Relaxed surfaces of PbLa2S4 (I-42d)

Miller indices refer to the conventional cell with roughly a = 8.8 Å, c = 8.8 Å. A slab's termination, or an adsorbate's site, needn't be the most stable one. Unless it was free, the lattice is the bulk crystal's, which may come from another functional.

A (100) slab (12 La, 6 Pb and 24 S atoms), relaxed in r2SCAN:
42
Lattice="8.7849 0 0 0 8.8313 0 0 0 28.887" pbc="T T F"
Pb 6.824 3.882 7.816
S 0.585 3.275 8.412
S 5.943 1.455 8.453
La 3.211 2.23 9.238
S 3.869 5.015 9.363
S 2.705 8.269 9.439
La 1.154 5.728 10.031
La 5.423 7.583 10.039
S 7.064 4.981 10.358
S 8.189 8.082 10.762
La 7.701 2.138 10.925
S 4.907 1.598 11.612
S 1.646 2.834 11.61
Pb 2.129 0.029 12.208
Pb 4.461 4.442 12.215
S 4.939 7.302 12.839
S 1.656 5.933 12.866
La 7.704 6.722 13.475
S 7.108 3.861 13.68
S 8.24 0.729 13.8
La 5.491 1.334 14.443
La 1.098 3.264 14.443
S 2.741 0.729 15.087
S 3.873 3.861 15.207
La 3.277 6.722 15.412
S 0.541 5.933 16.021
S 6.042 7.302 16.047
Pb 0.067 0.029 16.679
Pb 6.52 4.442 16.672
S 6.074 1.598 17.275
S 0.55 2.834 17.277
La 3.28 2.138 17.962
S 2.792 8.082 18.125
S 3.917 4.981 18.529
La 5.558 7.583 18.848
La 1.042 5.728 18.855
S 8.276 8.269 19.448
S 7.112 5.015 19.524
La 7.77 2.23 19.649
S 5.038 1.455 20.434
S 1.612 3.275 20.475
Pb 4.157 3.882 21.071

A (100) slab (12 La, 6 Pb and 24 S atoms), relaxed in r2SCAN with the first 14 atoms held:
42
Lattice="8.7849 0 0 0 8.8313 0 0 0 28.234" pbc="T T F"
Pb 2.196 0 12.236
Pb 4.392 4.416 12.236
S 1.682 5.959 12.889
S 4.906 7.288 12.889
La 7.687 6.623 13.435
S 8.271 0.653 13.779
S 7.103 3.763 13.779
La 5.491 1.2 14.443
La 1.098 3.216 14.443
S 2.71 0.653 15.108
S 3.878 3.763 15.108
La 3.294 6.623 15.452
S 0.514 5.959 15.998
S 6.075 7.288 15.998
Pb 8.748 0.39 7.933
Pb 6.626 4.026 7.933
S 5.997 1.435 8.279
S 0.591 2.981 8.279
S 3.956 4.999 9.019
S 2.633 8.247 9.019
La 3.294 2.208 9.204
La 1.28 5.647 10.098
La 5.309 7.6 10.098
S 7.207 5.031 10.387
S 8.167 8.215 10.387
La 7.687 2.208 11.26
S 4.887 1.469 11.481
S 1.702 2.946 11.481
Pb 0.199 0.031 16.907
Pb 6.389 4.384 16.907
S 5.952 1.612 17.27
S 0.637 2.804 17.27
S 3.829 5.067 18.062
S 2.76 8.18 18.062
La 3.294 2.208 18.772
La 1.055 5.643 18.901
La 5.533 7.604 18.901
S 7.056 5.009 19.458
S 8.318 8.237 19.458
La 7.687 2.208 19.751
S 5.169 1.053 20.542
S 1.42 3.363 20.542

A (112) slab (12 La, 6 Pb and 24 S atoms), relaxed in r2SCAN with the first 18 atoms held:
42
Lattice="7.6348 0 0 0 12.4894 0 0 0 26.1084" pbc="T T F"
S 4.915 1.569 11.103
S 1.098 7.798 11.103
S 3.568 9.997 11.413
S 7.386 11.86 11.413
S 2.128 4.692 11.828
S 5.945 4.675 11.828
La 0.102 2.409 12.374
La 3.92 6.958 12.374
S 2.292 0.63 13.2
S 6.109 8.737 13.2
La 1.269 10.08 13.194
La 5.086 11.776 13.194
Pb 3.871 3.122 13.682
Pb 0.054 6.245 13.682
S 6.206 1.553 14.696
S 2.388 7.814 14.696
S 1.041 3.752 15.005
S 4.859 5.615 15.005
S 5.726 3.355 7.917
S 1.909 6.013 7.917
S 0.818 10.766 8.249
S 4.636 11.09 8.249
La 6.481 0.785 8.838
La 2.663 8.582 8.838
La 3.554 4.121 9.399
La 7.371 5.246 9.399
S 1.035 2.497 9.597
S 4.853 6.87 9.597
Pb 6.494 9.64 9.851
Pb 2.676 12.216 9.851
S 3.479 10.927 15.647
S 7.296 10.929 15.647
La 1.551 0.866 15.938
La 5.368 8.501 15.938
La 6.417 3.907 16.71
La 2.599 5.46 16.71
S 3.773 2.731 17.053
S 7.591 6.636 17.053
Pb 5.542 0.316 17.159
Pb 1.724 9.051 17.159
S 7.622 1.792 18.1
S 3.805 7.575 18.1

A (110) slab (16 La, 8 Pb and 32 S atoms), relaxed in r2SCAN with the first 18 atoms held:
56
Lattice="7.6348 0 0 -2.4735 14.3708 0 0 0 28.1294" pbc="T T F"
S 2.773 2.579 12.512
S 4.063 6.172 12.495
S 5.354 9.764 12.512
S -0.991 13.357 12.495
La -0.049 1.308 13.352
S 6.687 4.075 13.435
La 2.532 8.494 13.352
S 1.633 11.26 13.435
Pb 3.817 0 14.065
Pb -1.237 7.185 14.065
S 1.593 5.862 14.694
S 4.174 13.047 14.694
La 3.893 4.081 14.778
La -1.161 11.266 14.778
S 1.743 1.855 15.618
S 5.56 1.855 15.634
S 0.506 9.04 15.634
S 4.324 9.04 15.618
Pb 1.782 3.62 7.946
S 3.989 2.114 8.367
S -1 9.309 8.472
La 6.203 0.374 8.835
La 1.127 7.71 8.959
S 3.011 5.549 9.343
S -0.714 5.571 9.333
S 1.889 12.734 9.295
S -1.935 12.944 9.317
S 0.42 2.361 9.96
La 2.613 0.446 10.331
La 5.199 7.777 10.334
S 2.846 9.42 10.32
Pb -0.064 11.018 10.505
Pb 5.079 3.843 10.689
S 5.483 0.533 11.574
La 3.79 12.013 11.572
La 1.226 4.892 11.72
S 0.312 7.645 11.699
S 0.373 13.074 16.449
La 0.106 4.107 16.473
S 5.346 5.786 16.526
La 2.688 11.224 16.487
Pb 4.979 14.272 17.348
Pb 2.372 7.464 17.71
La 3.769 1.237 17.765
La -1.335 8.561 17.831
S 5.478 11.345 17.799
S 2.744 3.931 18.199
S 6.464 2.639 18.816
S 1.216 9.787 18.823
S 2.707 13.31 18.753
S 0.099 6.109 18.859
La 0.133 12.244 19.206
La 5.146 5.166 19.265
S 4.331 7.713 19.696
S 1.799 0.518 19.757
Pb 1.066 3.073 20.202

A (211) slab (12 La, 6 Pb and 24 S atoms), relaxed in r2SCAN with the first 18 atoms held:
42
Lattice="7.6348 0 0 -0.0536 12.4564 0 0 0 26.3975" pbc="T T F"
S 4.12 2.417 11.179
S 0.289 8.637 11.184
S 1.579 4.594 11.373
S 5.3 6.352 11.422
S 2.98 11.652 11.96
S 6.797 11.66 11.974
La 5.13 9.305 12.349
Pb 1.29 1.587 12.388
S 6.59 3.251 13.237
S 2.83 7.722 13.17
La 3.769 4.772 13.327
Pb 0 6.261 13.288
La 5.059 0.813 13.66
La 1.312 10.155 13.816
S 2.87 2.42 14.786
S 6.647 8.656 14.782
S 0.246 0.134 15.024
S 4.106 10.833 14.975
S 2.842 0.408 8.066
S 0.514 5.478 8.417
S 4.315 5.122 8.457
Pb 6.084 7.202 8.762
La 2.396 3.1 8.907
S 0.054 1.521 9.564
S 3.757 9.422 9.567
Pb 4.816 12.389 9.692
La 1.241 11.193 9.853
La 2.467 6.993 10.151
La 6.436 3.92 10.312
S 5.484 5.514 15.403
S 1.755 5.502 15.904
La 0.04 3.104 16.215
Pb 3.561 8.182 16.211
S 5.338 1.322 16.807
La 6.342 10.919 16.828
Pb 2.62 0.248 16.944
S 1.244 9.576 17.001
La 7.18 7.002 17.21
La 3.98 3.839 17.303
S 1.788 2.377 18.299
S 5.272 8.814 18.271
S 6.44 4.578 18.415
